Relaxed surfaces of WAl6Ge (Pm-3)

Miller indices refer to the conventional cell with roughly a = 5.0 Å. A slab's termination, or an adsorbate's site, needn't be the most stable one. Unless it was free, the lattice is the bulk crystal's, which may come from another functional.

A (100) slab (24 Al, 4 Ge and 4 W atoms), relaxed in RPBE:
32
Lattice="5.069 0 0 0 10.138 0 0 0 24.878" pbc="T T F"
Ge 2.534 7.603 7.175
Al 0 6.283 7.679
Al 0 8.924 7.679
Al 2.534 5.252 8.605
Al 2.534 9.955 8.605
W 0 0.02 9.941
Al 1.239 2.534 9.866
Al 3.83 2.534 9.866
W 0 5.049 9.941
Al 1.249 7.603 9.966
Al 3.82 7.603 9.966
Al 2.534 0.109 11.123
Al 2.534 4.96 11.123
Al 0 6.311 12.425
Ge 2.534 7.603 12.402
Al 0 8.896 12.425
Al 0 1.242 12.453
Ge 2.534 2.534 12.476
Al 0 3.827 12.453
Al 2.534 5.178 13.755
Al 2.534 10.029 13.755
Al 1.249 2.534 14.912
Al 3.82 2.534 14.912
W 0 5.089 14.937
W 0 10.118 14.937
Al 1.239 7.603 15.012
Al 3.83 7.603 15.012
Al 2.534 0.183 16.273
Al 2.534 4.886 16.273
Al 0 1.214 17.199
Al 0 3.855 17.199
Ge 2.534 2.534 17.703

A (100) slab with N added as an adsorbate (24 Al, 4 Ge, 1 N and 4 W atoms), relaxed in RPBE with the first 21 atoms held:
33
Lattice="5.069 0 0 0 10.138 0 0 0 24.878" pbc="T T F"
Ge 2.534 7.603 5.925
Al 0 6.283 6.429
Al 0 8.924 6.429
Al 2.534 5.252 7.355
Al 2.534 9.955 7.355
Al 1.239 2.534 8.616
Al 3.83 2.534 8.616
W 0 0.02 8.691
W 0 5.049 8.691
Al 1.249 7.603 8.716
Al 3.82 7.603 8.716
Al 2.534 0.109 9.873
Al 2.534 4.96 9.873
Al 0 1.242 11.203
Ge 2.534 2.534 11.226
Al 0 3.827 11.203
Al 0 6.311 11.175
Ge 2.534 7.603 11.152
Al 0 8.896 11.175
Al 2.534 5.178 12.505
Al 2.534 10.029 12.505
Al 3.818 2.534 13.609
Al 1.254 2.534 13.667
W 5.066 5.082 13.701
W 5.066 10.125 13.701
Al 1.235 7.603 13.763
Al 3.832 7.603 13.756
Al 2.494 0.197 15.004
Al 2.494 4.872 15.004
Al 4.903 1.084 16.017
Al 4.903 3.985 16.017
Ge 2.421 2.534 16.415
N 0.54 2.534 16.932

A (100) slab with N added as an adsorbate (24 Al, 4 Ge, 1 N and 4 W atoms), relaxed in RPBE with the first 21 atoms held:
33
Lattice="5.069 0 0 0 10.138 0 0 0 24.878" pbc="T T F"
Ge 2.534 7.603 5.925
Al 0 6.283 6.429
Al 0 8.924 6.429
Al 2.534 5.252 7.355
Al 2.534 9.955 7.355
Al 1.239 2.534 8.616
Al 3.83 2.534 8.616
W 0 0.02 8.691
W 0 5.049 8.691
Al 1.249 7.603 8.716
Al 3.82 7.603 8.716
Al 2.534 0.109 9.873
Al 2.534 4.96 9.873
Al 0 1.242 11.203
Ge 2.534 2.534 11.226
Al 0 3.827 11.203
Al 0 6.311 11.175
Ge 2.534 7.603 11.152
Al 0 8.896 11.175
Al 2.534 5.178 12.505
Al 2.534 10.029 12.505
Al 1.246 2.565 13.601
W 5.066 5.076 13.598
Al 3.814 2.48 13.712
Al 3.861 7.561 13.737
W 5.066 10.107 13.656
Al 1.201 7.574 13.766
Al 2.53 5.609 15.131
Al 2.595 9.514 15.102
N 2.539 7.558 15.153
Al 0.277 1.236 15.878
Al 5.002 4.017 15.92
Ge 2.5 3.014 16.11

A (100) slab with N added as an adsorbate (24 Al, 4 Ge, 1 N and 4 W atoms), relaxed in RPBE with the first 21 atoms held:
33
Lattice="5.069 0 0 0 10.138 0 0 0 24.878" pbc="T T F"
Ge 2.534 7.603 5.925
Al 0 6.283 6.429
Al 0 8.924 6.429
Al 2.534 5.252 7.355
Al 2.534 9.955 7.355
Al 1.239 2.534 8.616
Al 3.83 2.534 8.616
W 0 0.02 8.691
W 0 5.049 8.691
Al 1.249 7.603 8.716
Al 3.82 7.603 8.716
Al 2.534 0.109 9.873
Al 2.534 4.96 9.873
Al 0 1.242 11.203
Ge 2.534 2.534 11.226
Al 0 3.827 11.203
Al 0 6.311 11.175
Ge 2.534 7.603 11.152
Al 0 8.896 11.175
Al 2.534 5.178 12.505
Al 2.534 10.029 12.505
Al 1.136 2.578 13.395
W 5.035 5.085 13.628
Al 3.859 7.586 13.621
Al 1.197 7.569 13.736
W 0.029 0.028 13.759
Al 3.711 2.61 13.913
Al 2.688 5.631 15.089
N 2.557 7.526 15.091
Al 2.639 9.385 15.087
Al 1.578 1.513 15.787
Al 0.527 3.911 15.816
Ge 4.129 1.032 16.145
